Relaxed structures from a DFT study of the etch step *Al + *Cl → AlCl(g) (the Al is an adatom, and takes Cl from the terrace) on RuAl(110) with 1.0 Cl per nm² on its terrace

They can include metastable forms and reference structures, such as a clean host or a free molecule. Learned potentials proposed many of the starting structures, and made any amorphous part.

A slab (33 Al, 1 Cl and 32 Ru atoms), relaxed in r2SCAN+rVV10 with the first 32 atoms held:
66
Lattice="11.9071 0 0 -5.9535 8.4196 0 0 0 20" pbc="T T F"
Al 1.488 0 6
Al 4.465 0 6
Al 7.442 0 6
Al 10.419 0 6
Ru 0 2.105 6
Ru 2.977 2.105 6
Ru 5.954 2.105 6
Ru 8.93 2.105 6
Al -1.488 4.21 6
Al 1.488 4.21 6
Al 4.465 4.21 6
Al 7.442 4.21 6
Ru -2.977 6.315 6
Ru 0 6.315 6
Ru 2.977 6.315 6
Ru 5.954 6.315 6
Ru 0 0 8.105
Ru 2.977 0 8.105
Ru 5.954 0 8.105
Ru 8.93 0 8.105
Al -1.488 2.105 8.105
Al 1.488 2.105 8.105
Al 4.465 2.105 8.105
Al 7.442 2.105 8.105
Ru -2.977 4.21 8.105
Ru 0 4.21 8.105
Ru 2.977 4.21 8.105
Ru 5.954 4.21 8.105
Al -4.465 6.315 8.105
Al -1.488 6.315 8.105
Al 1.488 6.315 8.105
Al 4.465 6.315 8.105
Al 1.477 0.002 10.188
Al 7.455 0.002 10.188
Al 10.419 0.018 10.231
Ru 0.002 2.108 10.187
Ru 2.981 2.098 10.194
Ru 5.949 2.097 10.194
Ru 8.928 2.108 10.186
Al -1.488 4.217 10.187
Al 1.478 4.212 10.165
Al 4.466 4.203 10.217
Al 7.452 4.212 10.165
Ru -2.979 6.318 10.197
Ru 0.002 6.319 10.197
Ru 2.983 6.321 10.205
Ru 5.946 6.321 10.205
Al -1.489 8.411 10.188
Al -1.49 2.176 12.246
Al 1.461 2.08 12.289
Al 4.465 2.079 12.26
Al 7.47 2.08 12.29
Ru 0.021 4.228 12.275
Ru 2.908 4.179 12.315
Ru 6.022 4.18 12.317
Ru 8.908 4.23 12.273
Al 4.464 6.237 12.252
Al -1.488 6.323 12.298
Al 1.512 6.33 12.309
Al 7.417 6.332 12.309
Ru -2.995 8.41 12.271
Ru 0.019 8.409 12.27
Ru -0.017 0.04 12.361
Ru 8.947 0.039 12.361
Al 4.464 4.187 14.127
Cl 4.466 7.778 14.22

A slab (33 Al, 1 Cl and 32 Ru atoms), relaxed in r2SCAN+rVV10 with the first 32 atoms held:
66
Lattice="11.9071 0 0 -5.9535 8.4196 0 0 0 20" pbc="T T F"
Al 1.488 0 6
Al 4.465 0 6
Al 7.442 0 6
Al 10.419 0 6
Ru 0 2.105 6
Ru 2.977 2.105 6
Ru 5.954 2.105 6
Ru 8.93 2.105 6
Al -1.488 4.21 6
Al 1.488 4.21 6
Al 4.465 4.21 6
Al 7.442 4.21 6
Ru -2.977 6.315 6
Ru 0 6.315 6
Ru 2.977 6.315 6
Ru 5.954 6.315 6
Ru 0 0 8.105
Ru 2.977 0 8.105
Ru 5.954 0 8.105
Ru 8.93 0 8.105
Al -1.488 2.105 8.105
Al 1.488 2.105 8.105
Al 4.465 2.105 8.105
Al 7.442 2.105 8.105
Ru -2.977 4.21 8.105
Ru 0 4.21 8.105
Ru 2.977 4.21 8.105
Ru 5.954 4.21 8.105
Al -4.465 6.315 8.105
Al -1.488 6.315 8.105
Al 1.488 6.315 8.105
Al 4.465 6.315 8.105
Al 7.453 0.008 10.178
Al 10.417 0.012 10.236
Ru 0.004 2.103 10.198
Ru 2.979 2.097 10.195
Ru 5.952 2.105 10.188
Ru 8.924 2.108 10.184
Al -1.5 4.215 10.17
Al 1.488 4.211 10.214
Al 4.477 4.206 10.162
Al 7.442 4.215 10.186
Ru -2.979 6.318 10.194
Ru 0.004 6.322 10.203
Ru 2.982 6.321 10.209
Ru 5.947 6.32 10.198
Al -4.476 8.415 10.184
Al -1.488 8.418 10.195
Ru 6.001 0.009 12.268
Al 4.473 2.039 12.297
Al -1.506 2.146 12.251
Al 1.471 2.104 12.262
Al 7.465 2.121 12.283
Ru -2.98 4.235 12.277
Ru -0.054 4.225 12.321
Ru 3.044 4.169 12.307
Ru 5.947 4.176 12.272
Al 4.465 6.249 12.287
Al 1.51 6.297 12.269
Al 7.42 6.3 12.283
Al -1.487 6.358 12.309
Ru -3.019 8.407 12.274
Ru -0.006 0.018 12.363
Ru 8.917 0.041 12.363
Al 1.512 4.208 14.127
Cl 4.439 7.744 14.209

A slab (33 Al, 1 Cl and 32 Ru atoms), relaxed in r2SCAN+rVV10 with the first 32 atoms held:
66
Lattice="11.9071 0 0 -5.9535 8.4196 0 0 0 20" pbc="T T F"
Al 1.488 0 6
Al 4.465 0 6
Al 7.442 0 6
Al 10.419 0 6
Ru 0 2.105 6
Ru 2.977 2.105 6
Ru 5.954 2.105 6
Ru 8.93 2.105 6
Al -1.488 4.21 6
Al 1.488 4.21 6
Al 4.465 4.21 6
Al 7.442 4.21 6
Ru -2.977 6.315 6
Ru 0 6.315 6
Ru 2.977 6.315 6
Ru 5.954 6.315 6
Ru 0 0 8.105
Ru 2.977 0 8.105
Ru 5.954 0 8.105
Ru 8.93 0 8.105
Al -1.488 2.105 8.105
Al 1.488 2.105 8.105
Al 4.465 2.105 8.105
Al 7.442 2.105 8.105
Ru -2.977 4.21 8.105
Ru 0 4.21 8.105
Ru 2.977 4.21 8.105
Ru 5.954 4.21 8.105
Al -4.465 6.315 8.105
Al -1.488 6.315 8.105
Al 1.488 6.315 8.105
Al 4.465 6.315 8.105
Al 7.431 0 10.198
Ru 0.001 2.103 10.2
Ru 2.964 2.101 10.188
Ru 5.955 2.107 10.223
Ru 8.94 2.103 10.178
Al -1.498 4.211 10.17
Al 1.483 4.211 10.221
Al 4.477 4.211 10.175
Al 7.445 4.209 10.193
Ru -2.98 6.315 10.188
Ru 0.001 6.316 10.202
Ru 2.976 6.32 10.197
Ru 5.956 6.307 10.193
Al -4.472 8.409 10.187
Al -1.48 8.414 10.199
Al 4.473 8.416 10.187
Ru 2.957 0.002 12.272
Ru 5.954 0.002 12.317
Ru 8.945 0.008 12.265
Al 1.483 2.119 12.267
Al 4.424 2.108 12.269
Al 7.499 2.129 12.261
Al 10.41 2.095 12.295
Ru -2.959 4.219 12.275
Ru -0.069 4.216 12.328
Ru 3.028 4.216 12.313
Ru 5.953 4.247 12.285
Al -4.462 6.315 12.285
Al 1.48 6.325 12.254
Al 4.475 6.328 12.291
Al -1.49 6.352 12.28
Ru 5.955 8.414 12.29
Al 1.492 4.221 14.136
Cl 5.984 1.777 14.172

A slab (33 Al, 1 Cl and 32 Ru atoms, net moment 0.4 μB), relaxed in r2SCAN+rVV10 with the first 32 atoms held:
66
Lattice="11.9071 0 0 -5.9535 8.4196 0 0 0 22.5" pbc="T T F"
Al 1.488 0 6
Al 4.465 0 6
Al 7.442 0 6
Al 10.419 0 6
Ru 0 2.105 6
Ru 2.977 2.105 6
Ru 5.954 2.105 6
Ru 8.93 2.105 6
Al -1.488 4.21 6
Al 1.488 4.21 6
Al 4.465 4.21 6
Al 7.442 4.21 6
Ru -2.977 6.315 6
Ru 0 6.315 6
Ru 2.977 6.315 6
Ru 5.954 6.315 6
Ru 0 0 8.105
Ru 2.977 0 8.105
Ru 5.954 0 8.105
Ru 8.93 0 8.105
Al -1.488 2.105 8.105
Al 1.488 2.105 8.105
Al 4.465 2.105 8.105
Al 7.442 2.105 8.105
Ru -2.977 4.21 8.105
Ru 0 4.21 8.105
Ru 2.977 4.21 8.105
Ru 5.954 4.21 8.105
Al -4.465 6.315 8.105
Al -1.488 6.315 8.105
Al 1.488 6.315 8.105
Al 4.465 6.315 8.105
Al 1.476 0.001 10.189
Al 7.455 0.001 10.189
Al 10.418 0.017 10.228
Ru 0.003 2.108 10.188
Ru 2.981 2.097 10.197
Ru 5.949 2.096 10.198
Ru 8.927 2.109 10.187
Al -1.487 4.216 10.184
Al 1.478 4.212 10.164
Al 4.466 4.203 10.215
Al 7.451 4.212 10.164
Ru -2.979 6.317 10.201
Ru 0.002 6.318 10.2
Ru 2.982 6.32 10.206
Ru 5.948 6.321 10.206
Al -1.489 8.411 10.185
Al -1.489 2.173 12.245
Al 1.46 2.081 12.291
Al 4.465 2.081 12.263
Al 7.471 2.083 12.291
Ru 0.017 4.229 12.277
Ru 2.908 4.18 12.315
Ru 6.022 4.181 12.317
Ru 8.914 4.231 12.274
Al 4.465 6.241 12.254
Al -1.487 6.326 12.301
Al 1.512 6.33 12.309
Al 7.417 6.33 12.31
Ru -2.993 8.41 12.276
Ru 0.017 8.411 12.276
Ru -0.017 0.04 12.361
Ru 8.946 0.04 12.36
Al 4.463 4.19 14.128
Cl 4.466 7.774 14.225

A slab (32 Al and 32 Ru atoms), relaxed in r2SCAN+rVV10 with the first 32 atoms held:
64
Lattice="11.9071 0 0 -5.9535 8.4196 0 0 0 22.5" pbc="T T F"
Al 1.488 0 6
Al 4.465 0 6
Al 7.442 0 6
Al 10.419 0 6
Ru 0 2.105 6
Ru 2.977 2.105 6
Ru 5.954 2.105 6
Ru 8.93 2.105 6
Al -1.488 4.21 6
Al 1.488 4.21 6
Al 4.465 4.21 6
Al 7.442 4.21 6
Ru -2.977 6.315 6
Ru 0 6.315 6
Ru 2.977 6.315 6
Ru 5.954 6.315 6
Ru 0 0 8.105
Ru 2.977 0 8.105
Ru 5.954 0 8.105
Ru 8.93 0 8.105
Al -1.488 2.105 8.105
Al 1.488 2.105 8.105
Al 4.465 2.105 8.105
Al 7.442 2.105 8.105
Ru -2.977 4.21 8.105
Ru 0 4.21 8.105
Ru 2.977 4.21 8.105
Ru 5.954 4.21 8.105
Al -4.465 6.315 8.105
Al -1.488 6.315 8.105
Al 1.488 6.315 8.105
Al 4.465 6.315 8.105
Al 1.488 -0.001 10.191
Al 4.465 0 10.19
Al 7.442 0 10.19
Al 10.419 0 10.19
Ru 0 2.105 10.194
Ru 2.977 2.104 10.194
Ru 5.954 2.104 10.194
Ru 8.93 2.105 10.194
Al -1.488 4.209 10.189
Al 1.49 4.209 10.191
Al 4.465 4.209 10.192
Al 7.441 4.21 10.191
Ru -2.976 6.314 10.194
Ru 0 6.314 10.194
Ru 2.977 6.315 10.194
Ru 5.954 6.315 10.194
Ru 2.979 0.001 12.293
Ru 5.953 0.001 12.293
Ru 11.906 -0.001 12.293
Al -1.488 2.104 12.283
Al 1.488 2.104 12.282
Al 4.466 2.108 12.282
Al 7.442 2.104 12.283
Ru -2.976 4.21 12.292
Ru -0.002 4.21 12.292
Ru 2.975 4.21 12.293
Ru 5.956 4.21 12.293
Al -4.464 6.316 12.283
Al -1.489 6.315 12.283
Al 1.488 6.315 12.282
Al 4.465 6.312 12.283
Ru 2.977 8.419 12.293

A slab (33 Al, 1 Cl and 32 Ru atoms, net moment 0.8 μB), relaxed in r2SCAN+rVV10 with the first 32 atoms held:
66
Lattice="11.9071 0 0 -5.9535 8.4196 0 0 0 22.5" pbc="T T F"
Al 1.488 0 6
Al 4.465 0 6
Al 7.442 0 6
Al 10.419 0 6
Ru 0 2.105 6
Ru 2.977 2.105 6
Ru 5.954 2.105 6
Ru 8.93 2.105 6
Al -1.488 4.21 6
Al 1.488 4.21 6
Al 4.465 4.21 6
Al 7.442 4.21 6
Ru -2.977 6.315 6
Ru 0 6.315 6
Ru 2.977 6.315 6
Ru 5.954 6.315 6
Ru 0 0 8.105
Ru 2.977 0 8.105
Ru 5.954 0 8.105
Ru 8.93 0 8.105
Al -1.488 2.105 8.105
Al 1.488 2.105 8.105
Al 4.465 2.105 8.105
Al 7.442 2.105 8.105
Ru -2.977 4.21 8.105
Ru 0 4.21 8.105
Ru 2.977 4.21 8.105
Ru 5.954 4.21 8.105
Al -4.465 6.315 8.105
Al -1.488 6.315 8.105
Al 1.488 6.315 8.105
Al 4.465 6.315 8.105
Al 1.489 0 10.196
Al 7.442 0 10.195
Al 10.419 0.007 10.185
Ru -0.002 2.105 10.194
Ru 2.978 2.101 10.201
Ru 5.952 2.1 10.201
Ru 8.932 2.105 10.194
Al -1.488 4.21 10.191
Al 1.478 4.21 10.156
Al 4.465 4.21 10.226
Al 7.452 4.21 10.156
Ru -2.976 6.315 10.194
Ru -0.001 6.315 10.194
Ru 2.979 6.319 10.201
Ru 5.952 6.32 10.201
Al -1.489 8.413 10.186
Ru 8.95 0.008 12.29
Ru 11.887 0.009 12.29
Al -1.489 2.139 12.289
Al 1.486 2.072 12.298
Al 4.465 2.132 12.274
Al 7.444 2.072 12.299
Ru 0.038 4.21 12.281
Ru 2.899 4.209 12.324
Ru 6.032 4.209 12.325
Ru 8.892 4.21 12.281
Al -4.463 6.348 12.298
Al -1.489 6.282 12.289
Al 1.486 6.347 12.298
Al 4.465 6.286 12.273
Ru -2.957 8.412 12.29
Ru -0.019 8.411 12.29
Al 4.464 4.21 14.19
Cl 4.465 4.21 16.283
